Relaxed structures: In0.5Al0.5Sb/AlSb on In0.5Al0.5Sb(001)

Each layer is strained to the substrate's lattice, and an alloy is one quasirandom cell.

A superlattice of the two layers (Al36In12Sb48), relaxed in r2SCAN:
96
Lattice="8.9746 0 0 0 8.9746 0 0 0 36.9262" pbc="T T T"
Al 4.502 4.501 0.747
Al 8.957 4.502 0.753
Al 4.505 8.96 0.758
In 8.954 8.963 0.799
Sb 2.245 4.489 2.199
Sb 2.348 0.002 2.314
Sb 6.726 4.565 2.268
Sb 6.622 8.897 2.384
In 2.282 2.283 3.938
In 6.696 2.279 3.933
In 2.278 6.695 3.937
Al 6.697 6.696 3.903
Sb 8.873 6.727 5.446
Sb 0 2.243 5.558
Sb 4.592 6.63 5.552
Sb 4.491 2.34 5.666
Al 4.521 4.52 7.188
In 8.94 4.521 7.184
In 4.521 8.94 7.181
In 8.937 8.937 7.18
Sb 2.336 4.586 8.72
Sb 6.635 4.49 8.823
Sb 2.243 8.879 8.818
Sb 6.729 0 8.92
In 2.276 2.275 10.348
Al 2.275 6.7 10.345
Al 6.703 6.703 10.35
Al 6.7 2.274 10.353
Sb 0 6.628 11.784
Sb 8.88 2.343 11.884
Sb 4.49 6.727 11.89
Sb 4.585 2.245 11.99
Al 4.516 4.517 13.437
Al 8.943 4.52 13.427
Al 4.519 8.943 13.432
In 8.942 8.941 13.404
Sb 2.24 4.492 14.863
Sb 2.324 8.972 14.936
Sb 6.731 4.592 14.973
Sb 6.649 8.872 15.045
In 2.258 2.266 16.577
In 6.718 2.263 16.577
In 2.257 6.711 16.589
Al 6.717 6.713 16.617
Sb 0 2.245 18.248
Sb 4.564 6.715 18.216
Sb 8.897 6.728 18.185
Sb 4.488 2.258 18.281
Al 4.499 4.502 19.739
Al 8.962 4.501 19.704
Al 4.499 8.96 19.708
Al 8.963 8.96 19.697
Sb 2.235 4.504 21.201
Sb 6.739 4.489 21.23
Sb 2.241 8.957 21.188
Sb 6.734 8.972 21.216
Al 2.24 2.241 22.681
Al 6.734 2.241 22.711
Al 2.24 6.733 22.71
Al 6.734 6.733 22.716
Sb 0.007 2.241 24.196
Sb 4.48 2.242 24.191
Sb 0.002 6.733 24.208
Sb 4.486 6.732 24.202
Al 0.002 0.002 25.696
Al 4.485 0.002 25.693
Al 0.002 4.485 25.695
Al 4.485 4.485 25.692
Sb 2.243 0 27.189
Sb 6.732 0.001 27.186
Sb 2.244 4.487 27.191
Sb 6.731 4.486 27.188
Al 2.242 2.241 28.682
Al 6.732 2.241 28.682
Al 2.242 6.733 28.683
Al 6.732 6.733 28.683
Sb 0.001 2.242 30.179
Sb 4.487 2.236 30.17
Sb 0.002 6.732 30.183
Sb 4.486 6.737 30.174
Al 4.485 4.484 31.649
Al 0.002 0.002 31.681
Al 4.485 0.002 31.678
Al 0.002 4.485 31.674
Sb 6.716 4.484 33.144
Sb 2.244 0.008 33.184
Sb 6.731 0.002 33.171
Sb 2.258 4.479 33.157
Al 6.717 6.719 34.644
Al 2.259 2.255 34.685
Al 6.717 2.255 34.655
Al 2.258 6.72 34.65
Sb 8.959 2.32 36.131
Sb 8.972 6.655 36.099
Sb 4.505 2.242 36.193
Sb 4.49 6.732 36.161
